Relaxed structures: I4/mmm KrF2(112) on Pm-3m CsCl(100)

4 cells of KrF2(112) on 6 of CsCl(100), with [1-10] along [011]; the film is strained by +2.0% and +0.8% in the plane and +1.0% along its normal. The learned potential PET-MAD placed the film on the substrate, for up to three pairs of terminations. DFT then relaxed up to 6 Å on each side of the interface, with the rest of the substrate held and the rest of the film rigid, and the same atoms of each slab alone.

The interface (30 Cl, 30 Cs, 72 F and 36 Kr atoms), relaxed in r2SCAN+rVV10:
168
Lattice="4.0925 4.0925 0 -12.2774 12.2774 0 0 0 56" pbc="T T F"
Cs 0.005 8.167 7.249
Cs -4.088 12.259 7.249
Cs -8.18 16.352 7.249
Cl -2.034 2.037 8.925
Cl -6.127 6.13 8.925
Cl -2.047 6.129 8.921
Cl -10.219 10.222 8.925
Cl -6.139 10.222 8.921
Cl -10.232 14.314 8.921
Cs 0.004 4.089 10.848
Cs -4.088 8.181 10.848
Cs -8.18 12.274 10.848
Cs -4.089 4.089 11.133
Cs -8.181 8.181 11.133
Cs -12.274 12.274 11.133
Cl -2.046 2.046 13.057
Cl 2.046 2.046 13.057
Cl -6.139 6.139 13.057
Cl -2.046 6.139 13.057
Cl -10.231 10.231 13.057
Cl -6.139 10.231 13.057
Cs 0 0 15.104
Cs -4.093 4.093 15.104
Cs 0 4.093 15.104
Cs -8.185 8.185 15.104
Cs -4.092 8.185 15.104
Cs -8.185 12.277 15.104
Cl -2.046 2.046 17.15
Cl 2.046 2.046 17.15
Cl -6.139 6.139 17.15
Cl -2.046 6.139 17.15
Cl -10.231 10.231 17.15
Cl -6.139 10.231 17.15
Cs 0 0 19.196
Cs -4.093 4.093 19.196
Cs 0 4.093 19.196
Cs -8.185 8.185 19.196
Cs -4.092 8.185 19.196
Cs -8.185 12.277 19.196
Cl -2.046 2.046 21.242
Cl 2.046 2.046 21.242
Cl -6.139 6.139 21.242
Cl -2.046 6.139 21.242
Cl -10.231 10.231 21.242
Cl -6.139 10.231 21.242
Cs -8.19 12.282 23.117
Cs -0.021 4.113 23.208
Cs -4.049 8.141 23.198
Cs -0.032 0.031 23.378
Cs -4.02 12.204 23.383
Cs 0.005 8.179 23.541
Cl 2.101 6.082 25.195
Cl -10.112 14.204 25.211
Cl -2.11 10.292 25.32
Cl -6.297 10.389 25.324
Cl -2.042 6.133 25.402
Cl -10.111 10.113 25.419
F -6.798 14.98 27.02
Cs 0.152 3.936 27.125
Cs -4.165 8.255 27.056
Cs -8.312 12.404 27.285
F -3.698 11.881 28.119
F -4.876 4.882 28.302
F 2.196 5.984 28.255
Kr -7.911 16.089 28.988
Kr -4.759 12.942 29.302
Kr 1.239 6.934 29.594
Kr -1.783 9.965 29.558
F 1.467 2.614 30.007
F -1.587 5.682 30.132
F -4.664 8.753 30.125
F -7.701 11.801 30.17
F -9.924 9.926 30.445
F 3.163 5.013 30.845
F 0.201 7.967 30.84
F -2.818 10.996 30.783
Kr 0.513 3.579 31.347
Kr -8.74 12.842 31.443
Kr -2.569 6.658 31.452
Kr -5.657 9.748 31.466
F 1.918 6.249 32.435
F -4.293 12.457 32.374
F -7.323 15.49 32.403
F -1.184 9.325 32.461
F -0.489 4.572 32.648
F -3.588 7.679 32.69
F -6.652 10.746 32.727
F -9.736 13.841 32.669
Kr -0.127 0.181 33.642
Kr -3.156 3.199 33.696
Kr -6.238 6.275 33.729
Kr -9.343 9.39 33.675
F 1.024 2.936 34.448
F -2.046 6.005 34.448
F -5.115 9.075 34.448
F -8.185 12.144 34.448
F -1.065 1.192 34.975
F -4.135 4.261 34.975
F -7.204 7.331 34.975
F -10.273 10.4 34.975
Kr 0.134 3.953 35.792
Kr -2.935 7.022 35.792
Kr -6.004 10.092 35.792
Kr -9.074 13.161 35.792
F 1.333 6.719 36.606
F -1.737 9.789 36.606
F -4.806 12.858 36.606
F -7.875 15.927 36.606
F -0.756 4.975 37.132
F -3.825 8.044 37.132
F -6.895 11.114 37.132
F -9.964 14.183 37.132
Kr 3.513 4.667 37.95
Kr 0.443 7.736 37.95
Kr -2.626 10.805 37.95
Kr -5.695 13.875 37.95
F 0.619 3.341 38.763
F -2.45 6.41 38.763
F -5.52 9.479 38.763
F -8.589 12.549 38.763
F -1.47 1.596 39.29
F -4.539 4.666 39.29
F -7.609 7.735 39.29
F -10.678 10.805 39.29
Kr -0.27 4.357 40.107
Kr -3.34 7.427 40.107
Kr -6.409 10.496 40.107
Kr -9.478 13.566 40.107
F 3.998 4.054 40.921
F 0.928 7.124 40.921
F -2.141 10.193 40.921
F -5.21 13.263 40.921
F 1.909 2.31 41.447
F -1.161 5.38 41.447
F -4.23 8.449 41.447
F -7.299 11.518 41.447
Kr -0.923 0.934 42.333
Kr -3.992 4.003 42.333
Kr -7.062 7.072 42.333
Kr -10.131 10.142 42.333
F 0.432 3.745 43.292
F -2.637 6.814 43.292
F -5.707 9.884 43.292
F -8.776 12.953 43.292
F -1.77 1.905 43.74
F -4.839 4.975 43.74
F -7.909 8.044 43.74
F -10.978 11.114 43.74
Kr -0.536 4.703 44.62
Kr -3.605 7.773 44.62
Kr -6.675 10.842 44.62
Kr -9.744 13.911 44.62
F -0.128 0.174 45.641
F -3.197 3.243 45.641
F -6.266 6.312 45.641
F -9.336 9.382 45.641
F 1.565 2.594 45.973
F -1.504 5.664 45.973
F -4.573 8.733 45.973
F -7.643 11.802 45.973
Kr -1.083 1.169 46.963
Kr -4.152 4.238 46.963
Kr -7.222 7.308 46.963
Kr -10.291 10.377 46.963
F -2.027 2.162 48.269
F -5.096 5.231 48.269
F -8.166 8.3 48.269
F -11.235 11.37 48.269

The strained slab of I4/mmm KrF2(112) alone (72 F and 36 Kr atoms), relaxed in r2SCAN+rVV10:
108
Lattice="4.0925 4.0925 0 -12.2774 12.2774 0 0 0 34.56" pbc="T T F"
F -1.907 1.949 7.225
F -4.98 5.025 7.224
F -8.042 8.107 7.213
F -11.104 11.167 7.216
Kr -2.903 2.933 8.491
Kr -5.976 6.005 8.492
Kr -9.041 9.086 8.48
Kr -12.101 12.148 8.485
F 1.609 2.527 9.461
F -1.467 5.592 9.466
F -4.545 8.655 9.466
F -7.605 11.73 9.466
F -0.831 0.861 9.772
F -3.907 3.927 9.781
F -6.981 6.992 9.782
F -10.047 10.076 9.772
Kr 0.606 3.514 10.74
Kr -2.469 6.582 10.742
Kr -5.548 9.644 10.744
Kr -8.61 12.719 10.741
F -2.163 2.166 11.628
F -1.145 9.324 11.62
F -4.218 12.382 11.633
F -7.286 15.462 11.617
F -0.407 4.509 12.011
F -3.479 7.578 12.011
F -6.562 10.641 12.011
F -9.621 13.714 12.008
Kr -0.034 0.065 12.955
Kr -3.102 3.135 12.961
Kr -6.172 6.204 12.956
Kr -9.244 9.268 12.965
F 1.131 2.786 13.78
F -1.938 5.855 13.78
F -5.007 8.924 13.78
F -8.077 11.994 13.78
F -0.958 1.041 14.307
F -4.027 4.111 14.307
F -7.096 7.18 14.307
F -10.166 10.249 14.307
Kr 0.242 3.802 15.124
Kr -2.827 6.872 15.124
Kr -5.897 9.941 15.124
Kr -8.966 13.01 15.124
F 1.441 6.569 15.938
F -1.629 9.638 15.938
F -4.698 12.707 15.938
F -7.768 15.777 15.938
F -0.648 4.825 16.464
F -3.718 7.894 16.464
F -6.787 10.963 16.464
F -9.856 14.033 16.464
Kr 3.621 4.516 17.281
Kr 0.551 7.585 17.281
Kr -2.518 10.655 17.281
Kr -5.587 13.724 17.281
F 0.727 3.19 18.095
F -2.343 6.26 18.095
F -5.412 9.329 18.095
F -8.481 12.398 18.095
F -1.362 1.446 18.622
F -4.431 4.515 18.622
F -7.501 7.585 18.622
F -10.57 10.654 18.622
Kr -0.163 4.207 19.439
Kr -3.232 7.276 19.439
Kr -6.301 10.346 19.439
Kr -9.371 13.415 19.439
F 1.036 6.973 20.253
F -2.033 10.043 20.253
F -5.103 13.112 20.253
F -8.172 16.181 20.253
F 2.017 2.16 20.779
F -1.053 5.229 20.779
F -4.122 8.299 20.779
F -7.191 11.368 20.779
Kr 3.277 4.876 21.665
Kr 0.208 7.945 21.665
Kr -2.861 11.014 21.665
Kr -5.931 14.084 21.665
F 0.54 3.594 22.624
F -2.529 6.664 22.624
F -5.599 9.733 22.624
F -8.668 12.802 22.624
F -1.662 1.755 23.072
F -4.731 4.824 23.072
F -7.801 7.894 23.072
F -10.87 10.963 23.072
Kr -0.428 4.553 23.952
Kr -3.497 7.622 23.952
Kr -6.567 10.692 23.952
Kr -9.636 13.761 23.952
F -0.02 0.023 24.973
F -3.089 3.093 24.973
F -6.159 6.162 24.973
F -9.228 9.231 24.973
F 1.673 2.444 25.305
F -1.396 5.513 25.305
F -4.465 8.582 25.305
F -7.535 11.652 25.305
Kr -0.975 1.018 26.295
Kr -4.045 4.088 26.295
Kr -7.114 7.157 26.295
Kr -10.183 10.226 26.295
F -1.919 2.011 27.601
F -4.988 5.08 27.601
F -8.058 8.15 27.601
F -11.127 11.219 27.601

The interface (30 Cl, 30 Cs, 72 F and 36 Kr atoms), relaxed in r2SCAN+rVV10:
168
Lattice="4.0925 4.0925 0 -12.2774 12.2774 0 0 0 56" pbc="T T F"
Cl 2.041 2.044 7.441
Cl -2.051 6.137 7.441
Cl -6.144 10.229 7.441
Cs 0.008 4.099 9.127
Cs -4.085 8.192 9.127
Cs -0.001 8.181 9.134
Cs -8.177 12.284 9.127
Cs -4.093 12.274 9.134
Cs -8.186 16.366 9.134
Cl 2.045 6.139 11.118
Cl -2.048 10.231 11.118
Cl -6.14 14.324 11.118
Cl 2.039 2.044 11.271
Cl -2.054 6.137 11.271
Cl -6.146 10.229 11.271
Cs 0 0 13.226
Cs -4.093 4.093 13.226
Cs 0 4.093 13.226
Cs -8.185 8.185 13.226
Cs -4.092 8.185 13.226
Cs -8.185 12.277 13.226
Cl -2.046 2.046 15.273
Cl 2.046 2.046 15.273
Cl -6.139 6.139 15.273
Cl -2.046 6.139 15.273
Cl -10.231 10.231 15.273
Cl -6.139 10.231 15.273
Cs 0 0 17.319
Cs -4.093 4.093 17.319
Cs 0 4.093 17.319
Cs -8.185 8.185 17.319
Cs -4.092 8.185 17.319
Cs -8.185 12.277 17.319
Cl -2.046 2.046 19.365
Cl 2.046 2.046 19.365
Cl -6.139 6.139 19.365
Cl -2.046 6.139 19.365
Cl -10.231 10.231 19.365
Cl -6.139 10.231 19.365
Cs 0 0 21.411
Cs -4.093 4.093 21.411
Cs 0 4.093 21.411
Cs -8.185 8.185 21.411
Cs -4.092 8.185 21.411
Cs -8.185 12.277 21.411
Cl -2.062 2.062 23.421
Cl -6.156 6.162 23.399
Cl -6.154 14.337 23.386
Cl 2.041 2.05 23.479
Cl -6.152 10.246 23.468
Cl -2.064 6.161 23.645
Cs -8.168 12.258 25.363
Cs 0.034 4.058 25.516
Cs -8.247 8.25 25.524
Cs -4.166 8.273 25.453
Cs 4.042 4.14 25.58
Cs -4.166 4.173 25.752
F -10.051 14.137 26.72
F -6.25 10.349 27.06
Cl -6.269 6.295 27.299
Cl 1.982 6.201 27.382
Cl -6.191 14.369 27.362
F -2.578 6.713 27.713
F 0.684 3.409 28.456
Kr -9.636 13.713 28.59
Kr -6.708 10.788 28.914
Kr -3.496 7.634 29.154
Kr -0.47 4.551 29.441
F 4.069 4.101 29.778
F 0.814 7.351 29.959
F -5.008 13.148 30.233
F -6.069 6.125 30.377
F -9.236 13.306 30.365
F -1.591 5.662 30.486
F -4.407 8.567 30.513
F -7.186 11.233 30.666
Kr 3.049 5.079 31.06
Kr -6.108 14.232 31.344
Kr -0.055 8.23 31.419
Kr -7.097 7.15 31.598
F 2.031 6.054 32.342
F 0.354 3.64 32.36
F -2.688 6.734 32.393
F -5.621 9.75 32.529
F -7.207 15.303 32.478
F -8.711 12.665 32.653
F -8.129 8.188 32.823
F -0.964 9.138 32.844
Kr -0.566 4.669 33.683
Kr -3.618 7.742 33.701
Kr -6.624 10.787 33.759
Kr -9.707 13.785 33.804
F 3.682 4.361 34.482
F 0.612 7.431 34.482
F -2.457 10.5 34.482
F -5.526 13.569 34.482
F 1.593 2.617 35.008
F -1.476 5.686 35.008
F -4.546 8.756 35.008
F -7.615 11.825 35.008
Kr 2.792 5.378 35.825
Kr -0.277 8.447 35.825
Kr -3.346 11.517 35.825
Kr -6.416 14.586 35.825
F -0.101 4.052 36.639
F -3.171 7.121 36.639
F -6.24 10.191 36.639
F -9.309 13.26 36.639
F -2.19 2.308 37.166
F -5.26 5.377 37.166
F -8.329 8.446 37.166
F -11.398 11.516 37.166
Kr -0.991 5.069 37.983
Kr -4.06 8.138 37.983
Kr -7.129 11.207 37.983
Kr -10.199 14.277 37.983
F 3.277 4.766 38.797
F 0.208 7.835 38.797
F -2.861 10.905 38.797
F -5.931 13.974 38.797
F 1.188 3.021 39.323
F -1.881 6.091 39.323
F -4.95 9.16 39.323
F -8.02 12.23 39.323
Kr 2.388 5.782 40.14
Kr -0.681 8.852 40.14
Kr -3.751 11.921 40.14
Kr -6.82 14.991 40.14
F -0.506 4.457 40.954
F -3.575 7.526 40.954
F -6.645 10.595 40.954
F -9.714 13.664 40.954
F -2.595 2.712 41.481
F -5.664 5.782 41.481
F -8.733 8.851 41.481
F -11.803 11.92 41.481
Kr 1.735 2.359 42.366
Kr -1.334 5.428 42.366
Kr -4.403 8.498 42.366
Kr -7.473 11.567 42.366
F -1.002 1.078 43.325
F -4.071 4.147 43.325
F -7.141 7.216 43.325
F -10.21 10.286 43.325
F 0.888 3.33 43.773
F -2.181 6.4 43.773
F -5.25 9.469 43.773
F -8.32 12.539 43.773
Kr -1.97 2.036 44.654
Kr -5.039 5.105 44.654
Kr -8.109 8.175 44.654
Kr -11.178 11.244 44.654
F -0.539 4.668 45.674
F -3.608 7.738 45.674
F -6.678 10.807 45.674
F -9.747 13.876 45.674
F -2.938 2.996 46.006
F -6.007 6.066 46.006
F -9.077 9.135 46.006
F -12.146 12.204 46.006
Kr 1.575 2.594 46.996
Kr -1.494 5.663 46.996
Kr -4.563 8.733 46.996
Kr -7.633 11.802 46.996
F 0.631 3.587 48.303
F -2.438 6.656 48.303
F -5.507 9.725 48.303
F -8.577 12.795 48.303
